Relaxed structures from a DFT study of the aqueous cleavage of the Si-Ge bond of SiHF2-GeH3 (a cluster model of SiGe) by F⁻; 3 further explicit waters

They can include metastable forms and fragments. Learned potentials proposed many of the starting structures.

The reactants' complex (3 F, 1 Ge, 10 H, 3 O and 1 Si atoms, charge -1, singlet), relaxed in B3LYP-D4 in a continuum of water:
18
pbc="F F F"
F 2.335 -1.003 1.904
Si 1.642 -0.124 0.712
F 3.004 0.568 0.101
Ge 0.813 -1.537 -1.007
F -2.508 0.034 1.153
O -0.436 -1.249 1.812
O -2.117 1.577 -0.805
O 0.551 1.721 -1.358
H 0.929 0.997 1.334
H 1.578 -1.286 -2.325
H 1.014 -3.015 -0.609
H -0.684 -1.297 -1.255
H -0.319 -1.118 2.764
H -1.274 -0.732 1.572
H -2.471 2.443 -0.554
H -2.286 0.974 -0.007
H -0.422 1.671 -1.177
H 0.651 1.376 -2.257

The products' complex (3 F, 1 Ge, 10 H, 3 O and 1 Si atoms, charge -1, singlet), relaxed in B3LYP-D4 in a continuum of water:
18
pbc="F F F"
F -2.707 0.331 0.163
Si -1.695 -0.447 -1.006
F -1.37 -1.631 0.092
Ge 2.613 -1.079 -0.609
F -0.701 -1.244 -2.162
O -0.676 0.889 -0.976
O 0.548 1.714 1.376
O -1.845 1.038 2.703
H -2.863 -0.59 -1.898
H 1.756 -1.038 0.667
H 2.3 -2.363 -1.397
H 4.104 -1.069 -0.223
H 0.084 0.797 -1.572
H 0.125 1.436 0.53
H 2.305 0.15 -1.481
H 1.239 1.05 1.524
H -0.951 1.308 2.4
H -2.265 0.747 1.869

An intermediate (3 F, 1 Ge, 10 H, 3 O and 1 Si atoms, charge -1, singlet), relaxed in B3LYP-D4 in a continuum of water:
18
pbc="F F F"
F -1.902 -0.393 -1.019
Si -0.979 0.882 -1.565
F -2.197 1.988 -1.027
Ge 0.583 1.875 -0.038
F 0.227 -0.29 -2.111
O 1.411 -2.087 -0.471
O 0.769 -1.282 2.07
O -1.991 -1.041 1.775
H -1.209 1.268 -2.976
H 1.961 1.177 0.037
H 0.017 1.916 1.402
H 0.857 3.351 -0.423
H 2.363 -2.051 -0.65
H 1.05 -1.55 1.159
H 1.011 -1.437 -1.091
H 1.122 -0.386 2.182
H -2.074 -0.822 0.831
H -1.019 -1.121 1.913

An intermediate (3 F, 1 Ge, 10 H, 3 O and 1 Si atoms, charge -1, singlet), relaxed in B3LYP-D4 in a continuum of water:
18
pbc="F F F"
F 0.007 -0.127 -1.755
Si 1.495 -0.138 -1.195
F 2.339 0.785 -2.188
Ge 0.102 -2.901 0.7
F 1.527 0.603 0.211
O -1.965 1.863 -0.148
O 0.183 3.22 -1.218
O -1.31 0.012 1.758
H 2.081 -1.465 -1.154
H 0.078 -3.576 -0.751
H -0.583 -4.144 1.441
H 1.601 -3.356 1.026
H -1.721 1.194 0.541
H -2.602 2.449 0.286
H -0.566 2.736 -0.795
H 0.86 3.272 -0.527
H -0.655 0.382 2.371
H -0.871 -0.809 1.399

An intermediate (3 F, 1 Ge, 10 H, 3 O and 1 Si atoms, charge -1, singlet), relaxed in B3LYP-D4 in a continuum of water:
18
pbc="F F F"
F 3.187 -2.112 0.685
Si 2.342 -0.935 1.453
F 1.358 -2.094 2.207
Ge -2.81 0.769 -1.387
F 3.205 0.267 0.622
O 0.927 -0.378 0.636
O -1.4 -1.286 0.83
O 0.833 1.474 -1.11
H 2.809 -0.426 2.753
H -1.687 1.764 -1.978
H -3.411 0.429 -2.829
H -3.842 1.953 -1.086
H 1.076 2.345 -0.755
H 0.927 0.388 -0.053
H -1.462 -2.196 0.493
H -1.919 -0.728 0.171
H -0.103 1.567 -1.396
H -0.029 -0.801 0.743

An intermediate (3 F, 1 Ge, 10 H, 3 O and 1 Si atoms, charge -1, singlet), relaxed in B3LYP-D4 in a continuum of water:
18
pbc="F F F"
F 0.824 1.396 0.334
Si 1.784 0.039 -0.22
F 2.597 -1.431 -0.586
Ge 0.153 -0.474 -1.995
F 2.731 0.196 1.191
O 0.629 -1.11 1.05
O -2.011 -0.834 0.895
O -1.818 1.864 0.568
H 2.68 0.906 -1.065
H -1.061 0.491 -2.184
H -0.517 -1.886 -1.977
H 0.845 -0.439 -3.399
H -1.956 2.377 1.379
H 0.875 -0.94 1.974
H -2.085 0.152 0.826
H -0.37 -1.012 1.004
H -0.842 1.776 0.483
H -2.457 -1.07 1.722

A reactant or product on its own (3 F, 1 H and 1 Si atoms, singlet), relaxed in B3LYP-D4 in a continuum of water:
5
pbc="F F F"
F 0.373 0.814 1.287
Si -0.049 0.029 -0.03
F 1.242 -0.058 -0.954
F -0.407 -1.457 0.408
H -1.159 0.673 -0.711
